Relaxed point defects in HgPb3Ru4O14 (R-3m)

Each is one defect in a periodic cell, named by the atoms that it adds and removes. Nearby atoms may have rearranged, and its site needn't be the most stable one. Unless it was free, the lattice is the bulk crystal's, which may come from another functional.

One O vacancy (Hg4O55Pb12Ru16, net moment 0.1 μB), relaxed in r2SCAN:
87
Lattice="0.0009 8.4827 5.8639 -7.345 4.2406 11.7278 7.3532 4.2378 11.734" pbc="T T T"
Hg -0.003 4.191 2.991
O 0.001 1.567 3.294
O -0.004 4.017 5.032
Pb -1.849 5.272 5.875
O -2.19 2.966 6.848
O 2.23 2.955 6.872
O 0.002 6.85 6.889
O -1.346 5.019 8.332
O 1.348 5.008 8.36
Ru -1.844 3.176 8.783
Ru 1.849 3.172 8.78
Ru 0.013 6.355 8.753
Hg -3.626 6.383 8.855
Hg 3.636 6.377 8.851
O -3.661 3.661 9.16
O 3.673 3.677 9.161
O -1.396 7.681 9.234
O 1.371 7.702 9.198
O -2.263 9.795 10.642
O 2.301 9.813 10.621
O 0.002 5.91 10.669
O 3.499 6.449 10.899
O -3.507 6.451 10.902
Pb -5.508 7.43 11.738
Pb 1.734 7.424 11.719
Pb -1.735 7.459 11.665
Pb -0.017 10.502 11.769
O -5.86 5.103 12.71
O -1.417 5.075 12.75
O 1.475 5.101 12.714
O 5.92 5.082 12.742
O -3.679 8.99 12.77
O 3.689 8.981 12.768
O -4.991 7.147 14.191
O 4.992 7.139 14.222
O 2.206 7.218 14.246
O 0.005 11.01 14.198
O -2.202 7.21 14.281
Ru -5.503 5.316 14.633
Ru -1.814 5.315 14.647
Ru 5.519 5.318 14.63
Ru -3.653 8.495 14.644
Hg 0.019 8.502 14.564
Ru 3.677 8.493 14.642
Ru 1.828 5.307 14.653
O 0.009 5.876 15.036
O -5.069 9.787 15.102
O -2.234 9.779 15.066
O 2.22 9.765 15.076
O 5.041 9.812 15.07
O -5.914 11.906 16.525
O -1.404 11.875 16.524
O 1.44 11.87 16.539
O 5.956 11.908 16.508
O -3.66 8.086 16.575
O 3.669 8.082 16.575
O -0.011 8.462 16.777
Ru -3.656 6.37 17.575
Ru 3.669 6.369 17.577
Pb -5.495 9.513 17.569
Pb -1.825 9.535 17.586
Pb 1.83 9.535 17.572
Pb -3.652 12.719 17.643
Ru 0.006 12.704 17.574
Pb 3.656 12.718 17.64
O -3.667 10.555 18.547
O -2.187 7.223 18.574
O 2.232 7.202 18.605
O 3.662 10.562 18.563
O -0.002 11.069 18.623
O -3.652 13.245 20.035
O 3.673 13.242 20.036
O -1.362 9.274 20.067
O 1.367 9.268 20.096
Ru -1.834 7.429 20.516
Ru 1.848 7.431 20.514
Ru 0.016 10.601 20.512
O 1.358 11.956 20.927
O -1.404 11.924 20.969
O 0.007 10.183 22.426
O -2.218 14.017 22.406
O 2.256 14.029 22.387
Ru 0.01 8.484 23.431
Pb -1.843 11.68 23.43
Pb 0.008 14.845 23.485
O -0.008 12.702 24.425
O 0.011 15.328 25.914
